Relaxed structures from a DFT study of Mo(C6H6)2 adsorbed on Ru(0001), with a quarter layer of O in hcp hollows (2×2)

They can include metastable forms and reference structures, such as a clean host or a free molecule. Learned potentials proposed many of the starting structures, and made any amorphous part.

A slab (C12H12MoO4Ru64), relaxed in r2SCAN+rVV10 with the first 32 atoms held:
93
Lattice="10.788 0 0 -5.394 9.3427 0 0 0 28" pbc="T T F"
Ru 0 1.557 5
Ru 2.697 1.557 5
Ru 5.394 1.557 5
Ru 8.091 1.557 5
Ru -1.349 3.893 5
Ru 1.349 3.893 5
Ru 4.045 3.893 5
Ru 6.743 3.893 5
Ru -2.697 6.229 5
Ru 0 6.229 5
Ru 2.697 6.229 5
Ru 5.394 6.229 5
Ru -4.045 8.564 5
Ru -1.349 8.564 5
Ru 1.349 8.564 5
Ru 4.045 8.564 5
Ru 1.349 0.779 7.126
Ru 4.045 0.779 7.126
Ru 6.743 0.779 7.126
Ru 9.44 0.779 7.126
Ru 0 3.114 7.126
Ru 2.697 3.114 7.126
Ru 5.394 3.114 7.126
Ru 8.091 3.114 7.126
Ru -1.349 5.45 7.126
Ru 1.349 5.45 7.126
Ru 4.045 5.45 7.126
Ru 6.743 5.45 7.126
Ru -2.697 7.786 7.126
Ru 0 7.786 7.126
Ru 2.697 7.786 7.126
Ru 5.394 7.786 7.126
Ru 0.008 1.553 9.216
Ru 5.4 1.553 9.216
Ru -2.69 6.224 9.217
Ru 2.704 6.223 9.214
Ru 2.702 1.526 9.274
Ru 8.096 1.528 9.267
Ru -1.319 3.904 9.271
Ru 1.322 3.906 9.267
Ru 4.074 3.902 9.27
Ru 6.716 3.908 9.268
Ru 0.004 6.197 9.27
Ru 5.4 6.197 9.27
Ru -4.016 8.576 9.273
Ru -1.376 8.58 9.27
Ru 1.376 8.577 9.267
Ru 4.02 8.581 9.264
Ru 2.696 3.114 11.266
Ru 8.09 3.114 11.263
Ru -0.001 7.787 11.268
Ru 5.394 7.787 11.268
Ru 2.697 7.872 11.347
Ru 1.433 0.73 11.369
Ru 3.971 0.735 11.368
Ru 6.83 0.736 11.358
Ru 9.361 0.741 11.358
Ru 0 3.199 11.366
Ru 5.395 3.199 11.367
Ru -1.266 5.399 11.367
Ru 1.274 5.401 11.36
Ru 4.129 5.396 11.361
Ru 6.668 5.404 11.366
Ru -2.697 7.873 11.368
O 0.001 1.549 12.512
O 5.407 1.549 12.512
O -2.69 6.223 12.502
O 2.703 6.221 12.495
H 0.875 7.902 13.47
H 4.539 7.896 13.462
H 0.915 5.695 14.614
H 4.503 5.691 14.61
C 0.87 7.858 14.565
C 4.549 7.854 14.556
H 6.277 0.669 14.771
H 9.934 0.666 14.758
C 0.906 6.602 15.21
C 4.516 6.599 15.204
C 0.897 9.065 15.299
C 4.527 9.063 15.288
Mo 2.713 7.811 15.911
C 0.963 6.549 16.624
C 4.465 6.549 16.619
C 0.955 9.012 16.714
C 4.475 9.012 16.703
H 1.01 5.595 17.133
H 4.419 5.596 17.13
H 6.392 0.583 17.292
H 9.83 0.585 17.28
C 0.985 7.755 17.374
C 4.448 7.757 17.366
H 4.383 7.72 18.446
H 1.054 7.716 18.454

A slab (C12H12MoO4Ru64), relaxed in r2SCAN+rVV10 with the first 32 atoms held:
93
Lattice="10.788 0 0 -5.394 9.3427 0 0 0 28" pbc="T T F"
Ru 0 1.557 5
Ru 2.697 1.557 5
Ru 5.394 1.557 5
Ru 8.091 1.557 5
Ru -1.349 3.893 5
Ru 1.349 3.893 5
Ru 4.045 3.893 5
Ru 6.743 3.893 5
Ru -2.697 6.229 5
Ru 0 6.229 5
Ru 2.697 6.229 5
Ru 5.394 6.229 5
Ru -4.045 8.564 5
Ru -1.349 8.564 5
Ru 1.349 8.564 5
Ru 4.045 8.564 5
Ru 1.349 0.779 7.126
Ru 4.045 0.779 7.126
Ru 6.743 0.779 7.126
Ru 9.44 0.779 7.126
Ru 0 3.114 7.126
Ru 2.697 3.114 7.126
Ru 5.394 3.114 7.126
Ru 8.091 3.114 7.126
Ru -1.349 5.45 7.126
Ru 1.349 5.45 7.126
Ru 4.045 5.45 7.126
Ru 6.743 5.45 7.126
Ru -2.697 7.786 7.126
Ru 0 7.786 7.126
Ru 2.697 7.786 7.126
Ru 5.394 7.786 7.126
Ru 0.006 1.554 9.214
Ru 5.401 1.554 9.215
Ru -2.69 6.224 9.215
Ru 2.705 6.225 9.217
Ru 2.704 1.528 9.271
Ru 8.094 1.528 9.269
Ru -1.319 3.904 9.27
Ru 1.323 3.908 9.268
Ru 4.074 3.904 9.274
Ru 6.716 3.908 9.269
Ru 0.006 6.198 9.271
Ru 5.399 6.196 9.27
Ru -4.016 8.573 9.269
Ru -1.375 8.579 9.266
Ru 1.377 8.576 9.271
Ru 4.018 8.58 9.265
Ru 2.697 3.115 11.265
Ru 8.091 3.116 11.265
Ru -0.002 7.787 11.263
Ru 5.389 7.784 11.28
Ru 1.436 0.739 11.353
Ru 3.972 0.735 11.364
Ru 6.825 0.731 11.366
Ru 9.361 0.745 11.353
Ru 0 3.202 11.366
Ru 5.394 3.2 11.368
Ru -1.262 5.401 11.365
Ru 1.274 5.407 11.367
Ru 4.129 5.396 11.367
Ru 6.672 5.401 11.36
Ru -2.686 7.874 11.358
Ru 2.689 7.873 11.36
O 0.006 1.551 12.507
O 5.398 1.551 12.509
O -2.686 6.228 12.508
O 2.707 6.229 12.5
H 5.801 8.29 13.21
H 2.328 1.413 13.984
H 9.126 0 14.155
C 5.407 7.963 14.195
H -3.76 6.556 14.497
C 4.293 8.633 14.756
C 2.126 1.284 15.045
H 0.406 2.596 15.03
C 6.173 7.042 14.952
H -1.664 9.198 15.32
C 1.033 1.956 15.64
C 2.92 0.39 15.802
Mo -4.643 9.068 15.991
C 3.96 8.404 16.111
C 5.834 6.82 16.308
H 3.131 8.935 16.562
H 6.431 6.147 16.911
C 4.74 7.511 16.89
C 0.747 1.754 17.016
C 2.635 0.187 17.179
H -0.096 2.256 17.474
C 1.556 0.879 17.785
H -2.163 8.839 17.761
H 4.504 7.36 17.936
H 1.326 0.711 18.83

A slab (C12H12MoO4Ru64), relaxed in r2SCAN+rVV10 with the first 32 atoms held:
93
Lattice="10.788 0 0 -5.394 9.3427 0 0 0 28" pbc="T T F"
Ru 0 1.557 5
Ru 2.697 1.557 5
Ru 5.394 1.557 5
Ru 8.091 1.557 5
Ru -1.349 3.893 5
Ru 1.349 3.893 5
Ru 4.045 3.893 5
Ru 6.743 3.893 5
Ru -2.697 6.229 5
Ru 0 6.229 5
Ru 2.697 6.229 5
Ru 5.394 6.229 5
Ru -4.045 8.564 5
Ru -1.349 8.564 5
Ru 1.349 8.564 5
Ru 4.045 8.564 5
Ru 1.349 0.779 7.126
Ru 4.045 0.779 7.126
Ru 6.743 0.779 7.126
Ru 9.44 0.779 7.126
Ru 0 3.114 7.126
Ru 2.697 3.114 7.126
Ru 5.394 3.114 7.126
Ru 8.091 3.114 7.126
Ru -1.349 5.45 7.126
Ru 1.349 5.45 7.126
Ru 4.045 5.45 7.126
Ru 6.743 5.45 7.126
Ru -2.697 7.786 7.126
Ru 0 7.786 7.126
Ru 2.697 7.786 7.126
Ru 5.394 7.786 7.126
Ru 0.012 1.558 9.22
Ru 5.404 1.552 9.214
Ru -2.687 6.223 9.225
Ru 2.701 6.219 9.219
Ru 2.702 1.52 9.267
Ru 8.092 1.525 9.274
Ru -1.315 3.913 9.26
Ru 1.325 3.907 9.255
Ru 4.079 3.905 9.266
Ru 6.719 3.903 9.253
Ru -0.001 6.19 9.267
Ru 5.388 6.198 9.257
Ru -4.019 8.581 9.261
Ru -1.369 8.575 9.261
Ru 1.376 8.579 9.276
Ru 4.025 8.578 9.266
Ru 2.705 3.108 11.256
Ru 8.107 3.133 11.271
Ru 0.031 3.188 11.339
Ru 1.306 5.388 11.338
Ru 6.655 5.412 11.332
Ru -0.003 7.763 11.281
Ru 5.402 7.781 11.256
Ru -2.708 7.869 11.348
Ru 1.439 0.725 11.371
Ru 3.976 0.74 11.353
Ru 6.83 0.729 11.366
Ru 9.372 0.727 11.359
Ru 5.392 3.192 11.356
Ru -1.265 5.403 11.448
Ru 4.136 5.398 11.367
Ru 2.712 7.873 11.357
O 5.401 1.549 12.505
O 0.012 1.554 12.506
O 2.713 6.225 12.509
O -2.738 6.218 12.621
H 8.4 2.809 13.171
H 0.608 7.8 13.245
H 6.451 4.412 13.858
H -1.576 8.823 13.911
C 8.426 3.523 14.023
C -0.018 7.355 14.043
Mo -1.657 5.683 14.312
H 1.367 5.694 14.35
H -0.319 3.033 14.513
C 7.306 4.212 14.501
C -1.163 8.008 14.498
C 0.473 6.18 14.713
C -1.221 3.487 14.909
C -1.89 7.488 15.595
C 7.411 4.74 15.803
H -2.808 7.959 15.916
C -0.038 5.932 16.022
H 6.633 5.413 16.143
C -1.551 3.292 16.326
C -1.211 6.537 16.44
H 0.402 5.152 16.631
C 8.156 3.945 16.783
H -0.949 2.63 16.939
H -1.659 6.23 17.375
H 7.8 3.875 17.804

A slab (C12H12MoO4Ru64), relaxed in r2SCAN+rVV10 with the first 32 atoms held:
93
Lattice="10.788 0 0 -5.394 9.3427 0 0 0 28" pbc="T T F"
Ru 0 1.557 5
Ru 2.697 1.557 5
Ru 5.394 1.557 5
Ru 8.091 1.557 5
Ru -1.349 3.893 5
Ru 1.349 3.893 5
Ru 4.045 3.893 5
Ru 6.743 3.893 5
Ru -2.697 6.229 5
Ru 0 6.229 5
Ru 2.697 6.229 5
Ru 5.394 6.229 5
Ru -4.045 8.564 5
Ru -1.349 8.564 5
Ru 1.349 8.564 5
Ru 4.045 8.564 5
Ru 1.349 0.779 7.126
Ru 4.045 0.779 7.126
Ru 6.743 0.779 7.126
Ru 9.44 0.779 7.126
Ru 0 3.114 7.126
Ru 2.697 3.114 7.126
Ru 5.394 3.114 7.126
Ru 8.091 3.114 7.126
Ru -1.349 5.45 7.126
Ru 1.349 5.45 7.126
Ru 4.045 5.45 7.126
Ru 6.743 5.45 7.126
Ru -2.697 7.786 7.126
Ru 0 7.786 7.126
Ru 2.697 7.786 7.126
Ru 5.394 7.786 7.126
Ru 2.706 1.523 9.24
Ru 0.007 1.554 9.215
Ru 5.402 1.567 9.224
Ru -2.688 6.217 9.224
Ru 2.683 6.234 9.206
Ru 5.431 6.207 9.23
Ru 8.092 1.53 9.271
Ru -1.325 3.905 9.273
Ru 1.323 3.913 9.264
Ru 4.074 3.889 9.259
Ru 6.704 3.908 9.279
Ru 0.005 6.197 9.28
Ru -4.021 8.577 9.266
Ru -1.366 8.572 9.267
Ru 1.375 8.57 9.271
Ru 4.018 8.578 9.253
Ru 1.441 0.735 11.346
Ru 2.653 3.087 11.3
Ru 8.066 3.114 11.27
Ru 4.109 5.484 11.297
Ru 0.009 7.778 11.269
Ru 5.38 7.784 11.259
Ru 3.977 0.728 11.352
Ru 6.822 0.729 11.363
Ru 9.36 0.733 11.355
Ru -0.023 3.188 11.363
Ru -1.266 5.39 11.368
Ru 1.276 5.407 11.424
Ru 6.685 5.413 11.364
Ru -2.696 7.875 11.358
Ru 2.697 7.876 11.364
Ru 5.364 3.213 11.455
O -0.007 1.537 12.501
O 5.432 1.492 12.523
O -2.681 6.236 12.507
O 2.734 6.182 12.664
Mo 3.398 4.341 13.349
H 5.675 8.297 13.424
H 1.449 2.043 14.175
H 3.848 1.387 14.267
H 3.47 8.837 14.405
C 5.479 8.09 14.483
C 3.543 2.357 14.635
C 2.19 2.736 14.553
H -3.342 7.296 14.8
H 0.76 4.341 14.889
H 5.574 3.012 15.018
C 4.529 3.286 15.047
C 1.794 4.038 14.976
C 4.252 8.426 15.037
C -4.286 7.562 15.262
C 4.126 4.562 15.534
C 2.762 4.915 15.524
H 2.478 5.919 15.81
H 4.866 5.286 15.85
C 4.046 8.239 16.4
C 6.292 7.382 16.626
H 3.095 8.508 16.846
H -3.706 6.977 17.248
C 5.066 7.72 17.194
H 4.905 7.58 18.256

A slab (C12H12MoO4Ru64), relaxed in r2SCAN+rVV10 with the first 32 atoms held:
93
Lattice="10.788 0 0 -5.394 9.3427 0 0 0 28" pbc="T T F"
Ru 0 1.557 5
Ru 2.697 1.557 5
Ru 5.394 1.557 5
Ru 8.091 1.557 5
Ru -1.349 3.893 5
Ru 1.349 3.893 5
Ru 4.045 3.893 5
Ru 6.743 3.893 5
Ru -2.697 6.229 5
Ru 0 6.229 5
Ru 2.697 6.229 5
Ru 5.394 6.229 5
Ru -4.045 8.564 5
Ru -1.349 8.564 5
Ru 1.349 8.564 5
Ru 4.045 8.564 5
Ru 1.349 0.779 7.126
Ru 4.045 0.779 7.126
Ru 6.743 0.779 7.126
Ru 9.44 0.779 7.126
Ru 0 3.114 7.126
Ru 2.697 3.114 7.126
Ru 5.394 3.114 7.126
Ru 8.091 3.114 7.126
Ru -1.349 5.45 7.126
Ru 1.349 5.45 7.126
Ru 4.045 5.45 7.126
Ru 6.743 5.45 7.126
Ru -2.697 7.786 7.126
Ru 0 7.786 7.126
Ru 2.697 7.786 7.126
Ru 5.394 7.786 7.126
Ru 5.391 1.546 9.227
Ru -0.011 1.567 9.21
Ru 4.08 3.903 9.239
Ru -2.683 6.226 9.225
Ru 2.703 6.225 9.215
Ru -4.01 8.543 9.231
Ru 4.021 8.579 9.25
Ru 2.715 1.535 9.257
Ru 8.099 1.534 9.269
Ru -1.319 3.905 9.281
Ru 1.319 3.905 9.262
Ru 6.728 3.904 9.268
Ru 0.001 6.204 9.273
Ru 5.396 6.204 9.267
Ru -1.379 8.59 9.279
Ru 1.373 8.576 9.27
Ru 1.353 0.705 11.3
Ru 8.102 3.112 11.27
Ru 2.699 3.167 11.301
Ru 4.135 5.397 11.349
Ru -0.011 7.809 11.272
Ru 5.388 7.801 11.253
Ru 6.828 0.734 11.361
Ru 9.362 0.728 11.362
Ru 0.003 3.2 11.42
Ru 5.405 3.201 11.351
Ru -1.256 5.41 11.368
Ru 1.271 5.431 11.358
Ru 6.663 5.412 11.366
Ru -2.696 7.855 11.366
Ru 2.701 7.877 11.356
Ru 3.945 0.755 11.454
O 5.469 1.559 12.519
O -2.689 6.214 12.506
O 2.705 6.235 12.489
O 0.072 1.56 12.664
Mo 2.001 1.89 13.358
H 4.748 3.096 14.193
H 2.888 4.749 14.163
H 9.052 1.548 14.426
H 5.203 8.956 14.467
C 3.781 2.821 14.591
C 2.723 3.753 14.553
C 8.688 0.572 14.725
C 4.164 8.825 14.752
H 4.343 0.755 14.933
H 6.673 1.247 15.007
C 3.55 1.485 15.002
C 1.433 3.374 15.019
H 0.609 4.074 14.962
C 7.348 0.4 15.053
H 4.369 6.721 15.125
C 3.694 7.569 15.119
C 2.353 7.4 15.448
C 1.483 8.483 15.409
C 2.278 1.126 15.529
C 1.239 2.078 15.562
H 1.983 6.42 15.727
H 0.436 8.34 15.656
H 2.094 0.111 15.854
H 0.253 1.776 15.89

A slab (C12H12MoO4Ru64, net moment 0.6 μB), relaxed in r2SCAN+rVV10 with the first 32 atoms held:
93
Lattice="10.788 0 0 -5.394 9.3427 0 0 0 28" pbc="T T F"
Ru 0 1.557 5
Ru 2.697 1.557 5
Ru 5.394 1.557 5
Ru 8.091 1.557 5
Ru -1.349 3.893 5
Ru 1.349 3.893 5
Ru 4.045 3.893 5
Ru 6.743 3.893 5
Ru -2.697 6.229 5
Ru 0 6.229 5
Ru 2.697 6.229 5
Ru 5.394 6.229 5
Ru -4.045 8.564 5
Ru -1.349 8.564 5
Ru 1.349 8.564 5
Ru 4.045 8.564 5
Ru 1.349 0.779 7.126
Ru 4.045 0.779 7.126
Ru 6.743 0.779 7.126
Ru 9.44 0.779 7.126
Ru 0 3.114 7.126
Ru 2.697 3.114 7.126
Ru 5.394 3.114 7.126
Ru 8.091 3.114 7.126
Ru -1.349 5.45 7.126
Ru 1.349 5.45 7.126
Ru 4.045 5.45 7.126
Ru 6.743 5.45 7.126
Ru -2.697 7.786 7.126
Ru 0 7.786 7.126
Ru 2.697 7.786 7.126
Ru 5.394 7.786 7.126
Ru 0.009 1.554 9.216
Ru 5.4 1.554 9.216
Ru -2.69 6.225 9.218
Ru 2.704 6.223 9.214
Ru 2.702 1.526 9.274
Ru 8.096 1.528 9.267
Ru -1.319 3.904 9.272
Ru 1.322 3.907 9.267
Ru 4.074 3.903 9.27
Ru 6.716 3.908 9.268
Ru 0.004 6.196 9.27
Ru 5.399 6.196 9.27
Ru -4.015 8.576 9.271
Ru -1.376 8.58 9.268
Ru 1.376 8.577 9.265
Ru 4.02 8.581 9.262
Ru 2.696 3.114 11.265
Ru 8.09 3.114 11.263
Ru -0.002 7.787 11.264
Ru 5.395 7.787 11.264
Ru 2.697 7.87 11.346
Ru 1.432 0.73 11.369
Ru 3.971 0.735 11.369
Ru 6.83 0.735 11.359
Ru 9.362 0.74 11.358
Ru 0 3.199 11.368
Ru 5.394 3.199 11.368
Ru -1.264 5.4 11.369
Ru 1.274 5.404 11.363
Ru 4.129 5.398 11.363
Ru 6.668 5.405 11.368
Ru -2.697 7.873 11.368
O 0.001 1.548 12.516
O 5.408 1.548 12.515
O -2.69 6.224 12.504
O 2.704 6.225 12.506
H 0.932 7.967 13.516
H 4.506 7.959 13.497
H 4.472 5.755 14.645
C 0.907 7.936 14.608
C 4.546 7.916 14.588
H 0.943 5.775 14.687
H 6.331 0.748 14.788
H 9.954 0.726 14.791
C 4.512 6.662 15.238
C 0.927 6.689 15.271
C 4.552 9.124 15.322
C 0.934 9.152 15.329
Mo 2.735 7.892 15.979
C 4.488 6.613 16.655
C 0.966 6.654 16.688
C 0.976 9.117 16.745
C 4.526 9.075 16.738
H 1.003 5.706 17.208
H 4.439 5.66 17.166
H 9.899 0.648 17.315
H 6.414 0.696 17.311
C 4.497 7.82 17.403
C 0.988 7.869 17.423
H 1.044 7.844 18.504
H 4.452 7.784 18.484

A slab (C12H12MoO4Ru64, net moment 0.5 μB), relaxed in rev-vdW-DF2 with the first 32 atoms held:
93
Lattice="10.8452 0 0 -5.4226 9.3922 0 0 0 28.1484" pbc="T T F"
Ru 0 1.565 5.027
Ru 2.711 1.565 5.027
Ru 5.423 1.565 5.027
Ru 8.134 1.565 5.027
Ru -1.356 3.914 5.027
Ru 1.356 3.914 5.027
Ru 4.066 3.914 5.027
Ru 6.779 3.914 5.027
Ru -2.711 6.262 5.027
Ru 0 6.262 5.027
Ru 2.711 6.262 5.027
Ru 5.423 6.262 5.027
Ru -4.066 8.609 5.027
Ru -1.356 8.609 5.027
Ru 1.356 8.609 5.027
Ru 4.066 8.609 5.027
Ru 1.356 0.783 7.164
Ru 4.066 0.783 7.164
Ru 6.779 0.783 7.164
Ru 9.49 0.783 7.164
Ru 0 3.131 7.164
Ru 2.711 3.131 7.164
Ru 5.423 3.131 7.164
Ru 8.134 3.131 7.164
Ru -1.356 5.479 7.164
Ru 1.356 5.479 7.164
Ru 4.066 5.479 7.164
Ru 6.779 5.479 7.164
Ru -2.711 7.827 7.164
Ru 0 7.827 7.164
Ru 2.711 7.827 7.164
Ru 5.423 7.827 7.164
Ru 2.715 1.538 9.32
Ru 8.138 1.539 9.314
Ru 0.008 1.562 9.267
Ru 5.428 1.562 9.267
Ru -1.329 3.924 9.319
Ru 1.331 3.927 9.315
Ru 4.093 3.923 9.318
Ru 6.754 3.928 9.315
Ru 0.003 6.232 9.317
Ru 5.427 6.232 9.316
Ru -2.705 6.258 9.268
Ru 2.718 6.256 9.265
Ru -4.039 8.621 9.318
Ru -1.381 8.624 9.315
Ru 1.38 8.621 9.313
Ru 4.044 8.625 9.31
Ru 2.71 3.131 11.329
Ru 8.133 3.13 11.326
Ru -0.002 7.828 11.326
Ru 5.422 7.828 11.326
Ru 1.438 0.736 11.428
Ru 3.994 0.741 11.428
Ru 6.863 0.739 11.418
Ru 9.413 0.745 11.417
Ru -0.001 3.214 11.428
Ru 5.422 3.214 11.428
Ru -1.273 5.43 11.428
Ru 1.282 5.436 11.424
Ru 4.148 5.428 11.423
Ru 6.704 5.435 11.426
Ru -2.712 7.913 11.427
Ru 2.71 7.909 11.408
O 0 1.557 12.58
O 5.437 1.557 12.58
O -2.706 6.257 12.57
O 2.719 6.258 12.573
H 4.604 8.011 13.599
H 1.042 8.104 13.717
C 4.674 7.968 14.698
H 4.552 5.798 14.761
C 1.058 8.078 14.815
H 10.182 0.74 14.899
H 1.042 5.905 14.907
H 6.57 0.851 14.992
C 4.632 6.712 15.354
C 4.741 9.18 15.434
C 1.064 6.829 15.489
C 1.133 9.298 15.537
Mo 2.915 7.993 16.15
C 4.655 6.663 16.775
C 1.135 6.798 16.91
C 4.762 9.132 16.855
C 1.208 9.268 16.957
H 4.599 5.705 17.292
H 10.21 0.663 17.435
H 1.16 5.844 17.437
H 6.71 0.805 17.522
C 4.719 7.874 17.524
C 1.205 8.018 17.642
H 4.711 7.839 18.614
H 1.284 7.995 18.73

A slab (C12H12MoO4Ru64, net moment 0.5 μB), relaxed in vdW-DF2 with the first 32 atoms held:
93
Lattice="11.1785 0 0 -5.5893 9.6809 0 0 0 29.0136" pbc="T T F"
Ru 0 1.613 5.181
Ru 2.795 1.613 5.181
Ru 5.589 1.613 5.181
Ru 8.384 1.613 5.181
Ru -1.398 4.034 5.181
Ru 1.398 4.034 5.181
Ru 4.191 4.034 5.181
Ru 6.987 4.034 5.181
Ru -2.795 6.455 5.181
Ru 0 6.455 5.181
Ru 2.795 6.455 5.181
Ru 5.589 6.455 5.181
Ru -4.191 8.874 5.181
Ru -1.398 8.874 5.181
Ru 1.398 8.874 5.181
Ru 4.191 8.874 5.181
Ru 1.398 0.807 7.384
Ru 4.191 0.807 7.384
Ru 6.987 0.807 7.384
Ru 9.782 0.807 7.384
Ru 0 3.227 7.384
Ru 2.795 3.227 7.384
Ru 5.589 3.227 7.384
Ru 8.384 3.227 7.384
Ru -1.398 5.647 7.384
Ru 1.398 5.647 7.384
Ru 4.191 5.647 7.384
Ru 6.987 5.647 7.384
Ru -2.795 8.068 7.384
Ru 0 8.068 7.384
Ru 2.795 8.068 7.384
Ru 5.589 8.068 7.384
Ru 0.008 1.611 9.544
Ru 5.593 1.611 9.544
Ru 2.801 6.448 9.543
Ru -2.789 6.451 9.545
Ru 2.799 1.579 9.61
Ru 8.388 1.581 9.602
Ru -1.365 4.048 9.609
Ru 4.224 4.047 9.609
Ru 1.367 4.051 9.605
Ru 6.956 4.051 9.605
Ru 0.004 6.417 9.607
Ru 5.593 6.417 9.607
Ru -4.159 8.889 9.607
Ru -1.429 8.893 9.603
Ru 1.427 8.888 9.601
Ru 4.163 8.892 9.597
Ru 2.793 3.228 11.669
Ru 8.382 3.226 11.666
Ru -0.002 8.069 11.662
Ru 5.589 8.069 11.661
Ru 1.493 0.751 11.786
Ru 4.105 0.757 11.785
Ru 7.086 0.752 11.772
Ru 9.691 0.759 11.773
Ru -0.001 3.326 11.786
Ru 5.589 3.327 11.785
Ru -1.299 5.59 11.785
Ru 1.31 5.597 11.783
Ru 4.287 5.59 11.783
Ru 6.897 5.596 11.783
Ru -2.795 8.17 11.783
Ru 2.793 8.167 11.764
O -0.001 1.603 12.928
O 5.605 1.605 12.926
O -2.788 6.45 12.915
O 2.802 6.455 12.926
H 4.642 8.024 14.246
H 0.939 8.117 14.317
H 10.425 0.668 15.136
H 6.597 0.8 15.121
C 4.692 8.188 15.315
C 0.94 8.325 15.381
H 4.536 6.075 15.791
C 4.787 9.514 15.823
C 0.996 9.671 15.839
H 0.897 6.225 15.941
C 4.625 7.074 16.198
C 0.922 7.244 16.306
Mo 2.85 8.512 16.747
C 10.399 0.046 17.232
C 6.631 0.257 17.238
H 10.457 1.052 17.625
H 6.689 1.278 17.591
C 4.653 7.287 17.607
C 0.962 7.511 17.707
C 4.744 8.615 18.124
C 1.023 8.859 18.172
H 4.593 6.447 18.286
H 0.959 6.694 18.416
H 4.753 8.779 19.193
H 1.066 9.062 19.234

A slab (C12H12MoO4Ru64), relaxed in rev-vdW-DF2 with the first 32 atoms held:
93
Lattice="10.8452 0 0 -5.4226 9.3922 0 0 0 28.1484" pbc="T T F"
Ru 0 1.565 5.027
Ru 2.711 1.565 5.027
Ru 5.423 1.565 5.027
Ru 8.134 1.565 5.027
Ru -1.356 3.914 5.027
Ru 1.356 3.914 5.027
Ru 4.066 3.914 5.027
Ru 6.779 3.914 5.027
Ru -2.711 6.262 5.027
Ru 0 6.262 5.027
Ru 2.711 6.262 5.027
Ru 5.423 6.262 5.027
Ru -4.066 8.609 5.027
Ru -1.356 8.609 5.027
Ru 1.356 8.609 5.027
Ru 4.066 8.609 5.027
Ru 1.356 0.783 7.164
Ru 4.066 0.783 7.164
Ru 6.779 0.783 7.164
Ru 9.49 0.783 7.164
Ru 0 3.131 7.164
Ru 2.711 3.131 7.164
Ru 5.423 3.131 7.164
Ru 8.134 3.131 7.164
Ru -1.356 5.479 7.164
Ru 1.356 5.479 7.164
Ru 4.066 5.479 7.164
Ru 6.779 5.479 7.164
Ru -2.711 7.827 7.164
Ru 0 7.827 7.164
Ru 2.711 7.827 7.164
Ru 5.423 7.827 7.164
Ru 2.729 1.546 9.305
Ru 8.142 1.544 9.316
Ru -0.011 1.576 9.26
Ru 5.42 1.554 9.277
Ru -1.327 3.924 9.328
Ru 1.328 3.925 9.311
Ru 4.099 3.924 9.287
Ru 6.766 3.924 9.315
Ru 0.001 6.239 9.321
Ru 5.424 6.239 9.315
Ru -2.698 6.26 9.274
Ru 2.717 6.258 9.266
Ru -4.033 8.588 9.278
Ru -1.383 8.634 9.326
Ru 1.378 8.62 9.317
Ru 4.046 8.623 9.297
Ru 8.146 3.127 11.332
Ru -0.01 7.849 11.335
Ru 5.417 7.842 11.314
Ru 1.358 0.708 11.358
Ru 6.864 0.739 11.42
Ru 9.418 0.736 11.417
Ru 2.715 3.181 11.362
Ru 5.434 3.216 11.41
Ru -1.263 5.438 11.428
Ru 4.154 5.426 11.411
Ru 6.702 5.443 11.426
Ru 1.281 5.462 11.42
Ru -2.709 7.893 11.426
Ru 2.715 7.916 11.417
Ru 3.965 0.762 11.512
Ru 0.005 3.21 11.482
O 5.5 1.569 12.582
O -2.702 6.245 12.574
O 2.722 6.269 12.561
O 0.076 1.563 12.736
Mo 2.008 1.903 13.429
H 4.715 3.245 14.221
H 2.744 4.785 14.322
H 9.179 1.444 14.533
H 5.198 8.804 14.55
C 3.772 2.889 14.638
C 2.655 3.761 14.684
C 8.777 0.493 14.888
H 4.48 0.844 14.883
C 4.163 8.744 14.899
C 3.64 1.524 15.012
C 1.41 3.282 15.186
H 0.537 3.936 15.189
C 7.447 0.41 15.303
H 6.817 1.302 15.274
H 4.274 6.632 15.33
C 3.643 7.524 15.335
C 2.406 1.059 15.557
C 1.308 1.947 15.665
C 2.313 7.443 15.75
C 1.503 8.58 15.73
H 2.296 0.013 15.841
H 0.346 1.57 16.014
H 1.902 6.489 16.086
H 0.461 8.509 16.051
